Relaxed structures from a DFT study of an O vacancy near the interface of monoclinic HfO2(001) on amorphous SiO2

They can include metastable forms and reference structures, such as a clean host or a free molecule. Learned potentials proposed many of the starting structures, and made any amorphous part.

A periodic cell (Hf50O177Si39), relaxed in r2SCAN:
266
Lattice="11.4649 0 0 0.1224 11.5557 0 0 0 26.6217" pbc="T T T"
O 10.5 1.831 0.112
O 0.54 4.079 0.061
O 2.88 8.645 0.09
O 7.936 8.82 0.107
O 3.454 11.322 0.09
O 1.179 6.732 0.214
O 6.156 4.165 0.309
O 2.785 2.296 0.511
O 9.643 5.299 0.527
O 0.587 9.309 0.517
O 7.457 0.244 0.626
Hf 5.684 11.396 0.676
O 5.455 7.011 0.759
Hf 3.544 6.779 0.951
Hf 9.992 9.016 0.979
Hf 0.785 2.233 1.231
Hf 7.762 4.492 1.251
Hf 9.124 0.788 1.41
Hf 4.726 3.192 1.387
Hf 0.13 5.583 1.591
Hf 2.404 10.098 1.554
Hf 6.816 7.991 1.682
O 1.19 0.314 1.78
O 8.307 2.686 1.814
O 3.606 4.899 1.755
O 5.844 9.729 1.889
O 10.627 7.355 2.008
O 5.467 1.446 2.365
O 10.128 10.691 2.405
O 7.744 6.168 2.469
O 0.907 3.773 2.552
O 3.283 8.352 2.57
O 10.813 1.748 2.749
O 8.608 8.674 2.724
O 6.292 4.022 2.83
O 1.668 6.271 2.836
O 3.847 10.966 2.788
O 3.538 2.855 3.233
O 10.319 5.117 3.237
O 8.14 0.563 3.293
O 1.242 9.737 3.279
O 5.885 7.584 3.504
Hf 0.207 0.004 3.663
Hf 7.136 2.295 3.695
Hf 2.613 4.619 3.707
Hf 9.486 6.974 3.715
Hf 4.828 9.353 3.755
Hf 3.966 1.056 4.033
Hf 1.765 7.935 4.138
Hf 8.659 10.304 4.104
Hf 10.85 3.356 4.165
Hf 6.309 5.69 4.181
O 1.928 0.794 4.414
O 8.845 3.046 4.514
O 4.312 5.396 4.483
O 6.644 10.042 4.458
O 11.218 7.559 4.573
O 5.857 1.319 5.041
O 1.301 3.642 5.11
O 8.213 5.933 5.126
O 10.54 10.554 5.055
O 3.639 8.253 5.166
O 11.14 1.474 5.349
O 6.59 3.786 5.396
O 2.054 6.082 5.435
O 8.935 8.392 5.372
O 4.362 10.728 5.357
O 3.585 2.049 5.911
O 1.353 8.976 5.931
O 8.27 11.297 5.939
O 10.489 4.386 5.977
O 5.946 6.587 6.065
Hf 1.581 1.743 6.295
Hf 10.837 8.628 6.346
Hf 6.268 10.966 6.305
Hf 8.466 4.063 6.361
Hf 3.918 6.358 6.392
Hf 9.89 0.424 6.723
Hf 5.305 2.756 6.726
Hf 0.762 5.069 6.803
Hf 7.689 7.351 6.795
Hf 3.095 9.658 6.752
O 2.123 11.45 7.047
O 8.949 2.241 7.136
O 4.345 4.533 7.148
O 6.688 9.121 7.096
O 11.309 6.866 7.249
O 6.196 1.053 7.668
O 1.638 3.358 7.723
O 10.87 10.281 7.656
O 8.566 5.657 7.789
O 3.99 7.96 7.775
O 4.765 10.528 7.944
O 0.087 1.3 7.964
O 6.999 3.635 8.008
O 9.334 8.206 8.018
O 2.435 5.92 8.07
O 8.82 0.098 8.535
O 4.261 2.437 8.549
O 1.997 9.308 8.525
O 11.145 4.718 8.653
O 6.657 7.043 8.697
Hf 7.894 1.881 8.917
Hf 1.075 11.124 8.887
Hf 3.3 4.208 8.996
Hf 5.651 8.813 8.951
Hf 10.216 6.532 9.076
Hf 4.685 0.605 9.296
Hf 0.146 2.899 9.39
Hf 9.372 9.831 9.363
Hf 7.08 5.215 9.456
Hf 2.482 7.563 9.469
O 2.686 0.274 9.677
O 7.373 9.569 9.708
O 9.619 2.462 9.87
O 5.059 4.906 9.872
O 0.522 7.093 9.945
O 11.255 10.141 10.219
O 6.564 0.851 10.269
O 2.005 3.193 10.323
O 8.949 5.413 10.441
O 4.417 7.734 10.403
O 5.115 10.233 10.526
O 0.442 1.003 10.562
O 7.305 3.303 10.551
O 2.79 5.614 10.694
O 9.678 7.965 10.675
O 4.285 1.648 11.08
O 2.108 8.831 11.133
O 8.955 10.962 11.148
O 11.249 3.831 11.319
Hf 2.288 1.227 11.544
O 6.683 6.092 11.514
Hf 9.191 3.619 11.619
Hf 7.051 10.452 11.608
Hf 4.69 5.916 11.656
Hf 0.097 8.272 11.709
Hf 6.099 2.206 11.808
Hf 10.736 11.541 11.846
Hf 3.85 9.463 11.919
Hf 1.508 4.646 12.073
Hf 8.425 6.993 12.349
O 7.523 8.735 12.326
O 3.009 11.146 12.341
O 4.957 3.871 12.521
O 1.453 6.911 12.649
O 10.993 9.846 12.732
O 9.611 1.657 12.805
O 7.178 0.676 12.891
O 2.462 2.926 12.887
O 4.024 7.677 13.014
O 7.576 3.082 13.068
O 9.422 4.883 13.114
O 10.467 7.053 13.059
O 5.449 10.502 13.1
O 0.679 0.667 13.168
O 3.199 5.369 13.364
O 4.73 1.599 13.602
Si 3.941 3.109 13.568
Si 2.724 6.9 13.647
Si 8.222 1.711 13.658
Si 10.852 5.489 13.725
Si 5.015 0.056 14.243
O 8.005 6.881 14.286
O 1.602 9.838 14.292
Si 0.823 11.299 14.487
O 3.831 3.463 15.098
O 2.35 7.443 15.125
O 3.911 11.03 15.078
O 10.784 11.024 15.085
O 8.196 1.676 15.281
O 6.112 0.273 15.399
O 10.769 5.315 15.384
O 8.993 9.031 15.469
Si 1.624 8.826 15.575
O 1.519 0.443 15.726
Si 8.271 7.576 15.694
O 11.542 8.644 15.972
Si 10.336 9.742 15.989
Si 6.881 1.404 16.243
Si 2.906 11.162 16.32
O 6.006 2.772 16.424
Si 4.612 3.612 16.492
O 6.869 7.783 16.453
O 4.786 5.202 16.702
O 2.437 9.647 16.728
O 9.141 6.721 16.78
Si 10.423 5.754 16.911
O 3.466 0.387 17.545
O 0.22 6.561 17.526
O 10.129 10.259 17.49
O 3.58 3.044 17.588
O 4.629 7.746 17.622
O 7.199 0.808 17.711
Si 6.154 8.317 17.776
O 6.405 9.903 17.827
Si 4.242 6.186 17.878
O 10.153 4.596 18.076
O 2.669 6.031 18.1
Si 3.118 1.733 18.392
O 1.538 1.728 18.685
Si 1.241 6.365 18.75
Si 7.049 11.094 18.713
Si 10.062 10.576 19.058
O 5.02 5.669 19.195
O 6.683 7.72 19.204
O 10.794 0.351 19.365
O 8.478 10.739 19.411
Si 10.754 4.352 19.598
O 1.336 7.705 19.629
O 3.994 1.739 19.73
O 0.7 5.152 19.674
Si 0.41 1.455 19.819
O 5.927 11.356 19.846
O 10.755 9.381 19.911
O 11.029 2.811 19.967
Si 6.159 6.434 20.035
O 7.384 5.437 20.293
Si 0.733 8.909 20.491
O 1.834 10.112 20.451
Si 4.836 0.768 20.698
O 9.801 4.863 20.814
O 1.193 0.987 21.182
O 5.881 1.675 21.521
Si 8.357 4.999 21.504
O 5.463 6.802 21.461
Si 2.206 11.227 21.583
O 3.813 11.533 21.567
O 5.241 4.165 21.963
O 0.551 8.474 22.047
O 7.78 3.582 22.116
Si 6.281 2.983 22.361
Si 5.051 5.671 22.545
O 8.331 6.173 22.653
O 1.716 10.604 23.021
O 3.563 5.802 23.102
Si 0.748 9.325 23.408
O 6.036 5.804 23.823
O 6.086 2.477 23.9
Si 7.425 6.586 23.956
O 10.777 9.804 23.953
O 7.133 8.148 24.236
O 10.128 0.694 24.335
O 11.235 2.981 24.424
O 1.73 4.649 24.368
O 8.28 10.4 24.5
O 3.547 1.432 24.588
Si 3.236 5.163 24.563
O 1.336 8.397 24.595
O 10.74 5.506 24.762
Si 9.807 10.757 24.806
Si 4.832 2.426 24.901
O 4.169 3.888 24.945
Si 0.347 4.349 25.071
Si 11.095 1.604 25.21
O 8.169 6.008 25.279
Si 7.276 9.39 25.287
O 1.133 1.061 25.663
O 3.454 6.223 25.705
O 5.944 10.179 25.713
Si 9.7 6.211 25.773
Si 2.767 1.092 25.974
O 10.148 7.723 26.005
Si 1.379 8.215 26.196
O 5.235 1.825 26.372
O 9.973 10.759 26.424

A periodic cell (Hf50O177Si39, charge +1, net moment 1 μB), relaxed in r2SCAN:
266
Lattice="11.4649 0 0 0.1224 11.5557 0 0 0 26.6217" pbc="T T T"
O 0.516 4.076 0.038
O 10.472 1.835 0.084
O 2.866 8.639 0.078
O 7.92 8.846 0.105
O 3.427 11.313 0.075
O 1.161 6.723 0.194
O 6.11 4.155 0.28
O 2.758 2.288 0.493
O 9.643 5.286 0.547
O 0.572 9.305 0.499
O 7.436 0.253 0.609
Hf 5.662 11.404 0.66
O 5.447 7.002 0.75
Hf 3.533 6.779 0.929
Hf 9.976 9.023 0.96
Hf 0.759 2.237 1.202
Hf 7.721 4.504 1.21
Hf 9.103 0.8 1.385
Hf 4.693 3.188 1.363
Hf 2.387 10.1 1.533
Hf 0.116 5.584 1.572
O 3.578 4.897 1.731
Hf 6.804 7.997 1.665
O 1.165 0.314 1.758
O 8.281 2.702 1.788
O 5.825 9.732 1.872
O 10.612 7.36 1.987
O 5.453 1.454 2.353
O 7.731 6.172 2.448
O 10.108 10.701 2.384
O 0.893 3.776 2.53
O 3.271 8.36 2.555
O 10.792 1.758 2.726
O 8.594 8.683 2.706
O 6.272 4.037 2.804
O 1.657 6.285 2.81
O 3.831 10.974 2.769
O 3.524 2.861 3.219
O 10.321 5.132 3.241
O 8.124 0.575 3.275
O 1.229 9.747 3.265
O 5.879 7.596 3.493
Hf 0.192 0.01 3.633
Hf 7.118 2.307 3.664
Hf 2.601 4.628 3.673
Hf 9.473 6.982 3.689
Hf 4.814 9.36 3.732
Hf 3.953 1.061 4.01
Hf 10.835 3.363 4.137
Hf 1.752 7.942 4.111
Hf 8.644 10.314 4.077
Hf 6.3 5.697 4.152
O 1.912 0.807 4.388
O 6.63 10.058 4.441
O 8.83 3.05 4.495
O 4.3 5.412 4.452
O 11.203 7.589 4.542
O 5.846 1.326 5.029
O 10.525 10.559 5.033
O 1.287 3.647 5.087
O 8.201 5.939 5.106
O 3.624 8.26 5.146
O 11.124 1.479 5.329
O 8.914 8.401 5.346
O 4.347 10.736 5.341
O 6.574 3.793 5.374
O 2.037 6.084 5.393
O 3.573 2.052 5.894
O 1.344 8.973 5.928
O 8.261 11.308 5.929
O 10.477 4.378 5.965
O 5.934 6.594 6.047
Hf 1.572 1.755 6.261
Hf 8.455 4.072 6.329
Hf 3.903 6.373 6.348
Hf 10.819 8.651 6.305
Hf 6.257 10.976 6.282
Hf 9.877 0.449 6.691
Hf 5.298 2.753 6.697
Hf 3.084 9.675 6.727
Hf 0.764 5.065 6.753
Hf 7.671 7.364 6.764
O 2.095 11.463 7.019
O 8.944 2.262 7.139
O 4.333 4.536 7.11
O 6.679 9.133 7.08
O 11.279 6.854 7.184
O 10.856 10.311 7.627
O 6.201 1.062 7.663
O 1.629 3.364 7.698
O 3.977 7.972 7.745
O 8.548 5.663 7.763
O 4.757 10.543 7.928
O 0.069 1.332 7.953
O 6.977 3.638 7.995
O 2.418 5.936 8.005
O 9.332 8.228 7.981
O 8.822 0.132 8.535
O 4.255 2.439 8.531
O 2.008 9.354 8.532
O 11.146 4.722 8.646
O 6.649 7.052 8.687
Hf 7.88 1.905 8.907
Hf 3.3 4.214 8.932
Hf 5.629 8.823 8.93
Hf 1.066 11.145 8.856
Hf 10.217 6.527 8.977
Hf 4.692 0.61 9.284
Hf 9.366 9.87 9.308
Hf 0.132 2.898 9.371
Hf 7.035 5.209 9.425
Hf 2.47 7.571 9.41
O 2.687 0.292 9.645
O 7.377 9.548 9.704
O 5.033 4.9 9.827
O 9.617 2.511 9.899
O 0.462 7.177 9.868
O 11.242 10.136 10.181
O 6.584 0.846 10.264
O 1.995 3.201 10.282
O 8.942 5.446 10.424
O 4.38 7.79 10.371
O 0.442 1.01 10.544
O 5.126 10.243 10.515
O 7.314 3.313 10.558
O 2.704 5.749 10.572
O 9.626 7.959 10.625
O 4.307 1.633 11.085
O 8.955 10.924 11.148
O 2.062 8.719 11.193
O 11.266 3.866 11.428
Hf 2.309 1.165 11.533
O 6.656 6.058 11.463
Hf 9.223 3.644 11.635
Hf 7.037 10.446 11.581
Hf 4.592 5.8 11.651
Hf 0.096 8.239 11.69
Hf 6.122 2.2 11.818
Hf 10.747 11.528 11.816
Hf 1.696 4.578 11.897
Hf 3.859 9.375 11.895
Hf 8.393 7.034 11.976
O 7.453 8.678 12.336
O 3.001 11.06 12.287
O 5.027 3.806 12.643
O 1.219 6.669 12.712
O 11.034 9.832 12.684
O 9.646 1.633 12.806
O 7.191 0.652 12.879
O 2.499 2.824 12.867
O 3.859 7.597 12.993
O 0.71 0.625 13.133
O 7.649 3.059 13.063
O 9.255 5.059 13.113
O 10.25 7.261 13.14
O 5.455 10.425 13.089
O 3.119 5.299 13.349
O 4.735 1.496 13.624
Si 8.251 1.668 13.65
Si 3.954 2.996 13.589
Si 2.572 6.808 13.633
Si 9.797 6.098 14.214
O 1.571 9.767 14.286
Si 5.147 11.515 14.251
Si 0.841 11.255 14.449
O 8.409 6.8 14.748
O 10.781 11.031 15.027
O 3.771 3.377 15.108
O 2.213 7.355 15.115
O 3.926 10.909 15.08
O 8.191 1.631 15.272
O 6.136 0.175 15.394
O 10.59 5.505 15.507
Si 1.565 8.769 15.581
O 1.544 0.376 15.694
O 8.933 9.203 15.805
O 11.471 8.656 16.002
Si 8.382 7.706 16.103
Si 10.38 9.873 16.09
Si 6.872 1.337 16.23
Si 2.909 11.076 16.311
O 5.968 2.687 16.394
Si 4.568 3.521 16.494
O 6.882 7.711 16.609
O 4.75 5.114 16.704
O 2.411 9.568 16.721
Si 10.5 5.869 17.139
O 9.308 6.964 17.214
O 3.468 0.298 17.537
O 0.452 6.506 17.547
O 10.412 10.534 17.542
O 3.552 2.949 17.601
O 7.204 0.768 17.705
O 4.618 7.668 17.683
O 6.343 9.898 17.838
Si 4.331 6.08 17.939
Si 6.099 8.315 17.884
O 10.224 4.69 18.249
O 2.801 5.887 18.341
Si 3.12 1.627 18.41
O 1.545 1.59 18.742
Si 7.068 11.06 18.717
Si 1.378 6.381 18.87
Si 10.137 10.64 19.123
O 5.265 5.575 19.15
O 6.663 7.792 19.316
O 8.521 10.656 19.332
O 1.48 7.794 19.613
O 10.745 0.416 19.655
O 4.032 1.642 19.722
Si 10.836 4.416 19.775
O 0.728 5.292 19.863
O 10.834 9.383 19.877
O 6.006 11.313 19.903
Si 0.468 1.468 19.954
O 11.187 2.882 20.054
Si 6.242 6.437 20.094
O 7.526 5.537 20.39
Si 0.815 8.961 20.491
O 1.877 10.195 20.483
Si 4.898 0.734 20.728
O 9.875 4.847 21.001
O 1.296 1.047 21.302
O 5.94 1.683 21.504
O 5.438 6.77 21.464
Si 8.411 5.019 21.634
O 3.893 11.523 21.64
Si 2.279 11.255 21.66
O 5.245 4.15 21.95
O 0.604 8.496 22.03
O 7.787 3.601 22.18
Si 6.289 2.983 22.375
Si 5.031 5.644 22.551
O 8.357 6.17 22.796
O 3.538 5.781 23.082
O 1.766 10.597 23.071
Si 0.769 9.326 23.41
O 6.006 5.772 23.838
O 6.053 2.468 23.902
O 10.79 9.809 23.931
Si 7.376 6.568 24.044
O 10.103 0.69 24.308
O 1.672 4.701 24.348
O 7.073 8.13 24.279
O 11.223 2.974 24.395
Si 3.194 5.162 24.547
O 8.277 10.37 24.467
O 3.515 1.412 24.568
O 1.325 8.369 24.585
O 10.656 5.477 24.755
Si 9.8 10.748 24.778
Si 4.789 2.417 24.886
O 4.104 3.869 24.925
Si 0.302 4.351 25.051
Si 11.07 1.6 25.184
Si 7.256 9.402 25.284
O 8.09 6 25.396
O 1.103 1.054 25.65
O 3.446 6.219 25.686
O 5.929 10.202 25.695
Si 9.659 6.199 25.796
Si 2.736 1.08 25.956
O 10.11 7.713 25.995
Si 1.366 8.206 26.184
O 5.194 1.817 26.358
O 9.959 10.758 26.398

A periodic cell (Hf50O177Si39, charge +1, net moment 1 μB), relaxed in r2SCAN:
266
Lattice="11.4649 0 0 0.1224 11.5557 0 0 0 26.6217" pbc="T T T"
O 10.492 1.842 0.115
O 0.539 4.084 0.061
O 2.882 8.648 0.095
O 7.937 8.827 0.11
O 3.445 11.324 0.093
O 1.184 6.736 0.222
O 6.149 4.164 0.31
O 2.784 2.299 0.516
O 9.645 5.304 0.534
O 0.588 9.313 0.521
O 7.452 0.25 0.633
Hf 5.681 11.399 0.665
O 5.464 7.007 0.761
Hf 3.551 6.783 0.94
Hf 9.993 9.021 0.978
Hf 0.781 2.239 1.227
Hf 7.757 4.499 1.246
Hf 9.124 0.792 1.407
Hf 4.718 3.195 1.381
Hf 0.129 5.588 1.588
Hf 2.402 10.102 1.552
Hf 6.819 7.998 1.68
O 1.184 0.317 1.783
O 8.302 2.693 1.818
O 3.6 4.906 1.758
O 5.839 9.732 1.89
O 10.628 7.361 2.014
O 5.466 1.456 2.37
O 10.127 10.697 2.413
O 7.746 6.173 2.474
O 0.905 3.779 2.554
O 3.28 8.356 2.575
O 8.608 8.681 2.729
O 10.81 1.756 2.751
O 6.29 4.034 2.831
O 1.659 6.277 2.846
O 3.844 10.972 2.791
O 3.535 2.861 3.236
O 10.318 5.122 3.244
O 8.139 0.568 3.298
O 1.242 9.743 3.288
O 5.886 7.59 3.508
Hf 0.205 0.007 3.658
Hf 7.134 2.301 3.684
Hf 2.613 4.625 3.7
Hf 9.486 6.977 3.712
Hf 4.825 9.356 3.749
Hf 3.966 1.061 4.025
Hf 1.762 7.939 4.134
Hf 8.659 10.31 4.1
Hf 10.85 3.361 4.158
Hf 6.31 5.697 4.175
O 1.926 0.803 4.415
O 8.845 3.049 4.519
O 4.311 5.408 4.483
O 6.643 10.05 4.46
O 11.215 7.567 4.58
O 5.856 1.321 5.045
O 1.298 3.645 5.115
O 8.213 5.935 5.135
O 10.539 10.555 5.062
O 3.637 8.255 5.17
O 11.136 1.476 5.352
O 6.588 3.789 5.395
O 2.05 6.084 5.44
O 8.931 8.395 5.38
O 4.357 10.73 5.359
O 3.585 2.052 5.915
O 1.353 8.972 5.948
O 8.27 11.302 5.949
O 10.489 4.389 5.983
O 5.948 6.592 6.072
Hf 1.582 1.75 6.282
Hf 8.468 4.068 6.35
Hf 10.835 8.633 6.344
Hf 6.267 10.971 6.296
Hf 3.919 6.371 6.378
Hf 9.889 0.431 6.715
Hf 5.311 2.753 6.71
Hf 3.095 9.667 6.746
Hf 0.761 5.073 6.794
Hf 7.69 7.356 6.792
O 2.108 11.452 7.046
O 8.952 2.25 7.147
O 4.347 4.537 7.14
O 6.684 9.122 7.097
O 11.299 6.864 7.254
O 6.204 1.061 7.673
O 1.64 3.365 7.732
O 10.867 10.291 7.664
O 8.568 5.659 7.804
O 3.988 7.97 7.779
O 4.764 10.538 7.94
O 0.083 1.318 7.969
O 6.997 3.643 8.007
O 9.334 8.212 8.032
O 2.438 5.929 8.068
O 8.831 0.113 8.55
O 4.264 2.441 8.546
O 2.009 9.325 8.552
O 11.14 4.717 8.667
O 6.661 7.048 8.712
Hf 7.892 1.887 8.909
Hf 5.651 8.818 8.941
Hf 1.066 11.134 8.88
Hf 3.318 4.212 8.957
Hf 10.212 6.531 9.069
Hf 4.68 0.607 9.286
Hf 0.143 2.898 9.381
Hf 7.086 5.212 9.441
Hf 9.372 9.845 9.359
Hf 2.48 7.571 9.45
O 2.676 0.294 9.664
O 7.371 9.588 9.702
O 9.625 2.485 9.893
O 5.068 4.911 9.869
O 0.515 7.102 9.935
O 11.263 10.132 10.228
O 6.56 0.851 10.27
O 2.001 3.219 10.331
O 4.413 7.733 10.41
O 7.305 3.305 10.549
O 8.94 5.422 10.48
O 5.101 10.232 10.518
O 0.434 1.014 10.569
O 2.803 5.603 10.675
O 9.666 7.965 10.701
O 4.281 1.637 11.082
O 2.099 8.759 11.181
O 8.952 10.957 11.157
O 11.256 3.886 11.367
Hf 2.291 1.193 11.545
O 6.674 6.104 11.531
Hf 9.185 3.622 11.618
Hf 7.029 10.495 11.582
Hf 4.694 5.909 11.654
Hf 0.095 8.273 11.696
Hf 6.092 2.212 11.806
Hf 3.862 9.43 11.925
Hf 10.734 11.535 11.855
Hf 1.576 4.596 11.969
Hf 8.359 7.058 12.311
O 7.45 8.755 12.317
O 2.982 11.097 12.311
O 4.95 3.865 12.521
O 1.358 6.771 12.671
O 10.98 9.828 12.728
O 9.607 1.654 12.803
O 7.167 0.689 12.884
O 2.463 2.9 12.873
O 3.966 7.624 13.006
O 7.58 3.09 13.057
O 10.418 7.086 13.101
O 5.432 10.503 13.088
O 0.684 0.651 13.168
O 9.452 4.812 13.199
O 3.166 5.317 13.35
O 4.72 1.588 13.603
Si 3.935 3.098 13.573
Si 2.672 6.84 13.641
Si 8.218 1.716 13.658
Si 10.675 5.629 13.845
Si 5.007 0.046 14.248
O 8.037 6.885 14.276
O 1.591 9.816 14.283
Si 0.821 11.282 14.49
O 3.817 3.454 15.099
O 2.293 7.402 15.106
O 3.901 11.011 15.072
O 10.774 11.019 15.068
O 8.185 1.676 15.277
O 6.113 0.254 15.391
O 10.84 5.391 15.44
O 8.969 9.049 15.485
Si 1.601 8.803 15.567
O 1.514 0.416 15.731
Si 8.254 7.59 15.695
O 11.513 8.63 15.948
Si 10.325 9.75 15.991
Si 6.874 1.386 16.247
Si 2.902 11.131 16.324
O 5.99 2.747 16.421
O 6.844 7.77 16.435
Si 4.596 3.588 16.5
O 4.773 5.177 16.71
O 2.427 9.611 16.715
O 9.132 6.728 16.775
Si 10.43 5.809 16.99
O 3.464 0.352 17.548
O 10.158 10.279 17.489
O 3.558 3.01 17.58
O 0.208 6.629 17.605
O 4.62 7.724 17.621
O 7.199 0.784 17.707
Si 6.142 8.3 17.774
O 6.398 9.885 17.825
Si 4.237 6.165 17.888
O 10.166 4.623 18.105
O 2.661 6.014 18.101
Si 3.114 1.698 18.397
O 1.535 1.685 18.694
Si 7.051 11.071 18.717
Si 1.262 6.378 18.8
Si 10.072 10.565 19.066
O 5.021 5.651 19.202
O 6.688 7.694 19.188
O 10.784 0.343 19.409
O 8.483 10.704 19.401
Si 10.769 4.355 19.633
O 4.005 1.716 19.722
O 0.713 5.158 19.705
O 1.4 7.707 19.682
Si 0.412 1.444 19.841
O 10.779 9.355 19.888
O 5.936 11.336 19.854
O 11.043 2.81 19.967
Si 6.166 6.418 20.037
O 7.397 5.428 20.297
Si 0.753 8.917 20.508
O 1.837 10.131 20.468
Si 4.848 0.757 20.702
O 9.811 4.86 20.84
O 1.201 0.999 21.207
O 5.895 1.673 21.512
Si 8.36 4.995 21.519
O 5.472 6.795 21.46
Si 2.216 11.239 21.605
O 3.824 11.538 21.583
O 5.248 4.161 21.963
O 7.786 3.577 22.128
O 0.546 8.492 22.061
Si 6.285 2.978 22.362
Si 5.054 5.667 22.545
O 8.33 6.171 22.664
O 1.725 10.613 23.042
O 3.564 5.798 23.096
Si 0.752 9.337 23.423
O 6.031 5.803 23.829
O 6.079 2.468 23.898
Si 7.42 6.583 23.965
O 10.784 9.815 23.975
O 7.132 8.147 24.241
O 10.118 0.704 24.341
O 11.23 2.99 24.423
O 1.728 4.655 24.369
O 8.28 10.403 24.504
O 3.538 1.432 24.588
Si 3.237 5.163 24.558
O 1.339 8.397 24.601
O 10.738 5.514 24.766
Si 9.805 10.767 24.813
Si 4.826 2.424 24.897
O 4.165 3.886 24.95
Si 0.346 4.357 25.07
Si 11.087 1.615 25.211
O 8.164 6.01 25.292
Si 7.276 9.391 25.287
O 1.125 1.075 25.674
O 3.458 6.225 25.701
O 5.943 10.179 25.714
Si 9.697 6.214 25.777
Si 2.76 1.096 25.975
O 10.146 7.726 26.014
Si 1.381 8.217 26.199
O 5.228 1.823 26.372
O 9.968 10.771 26.435
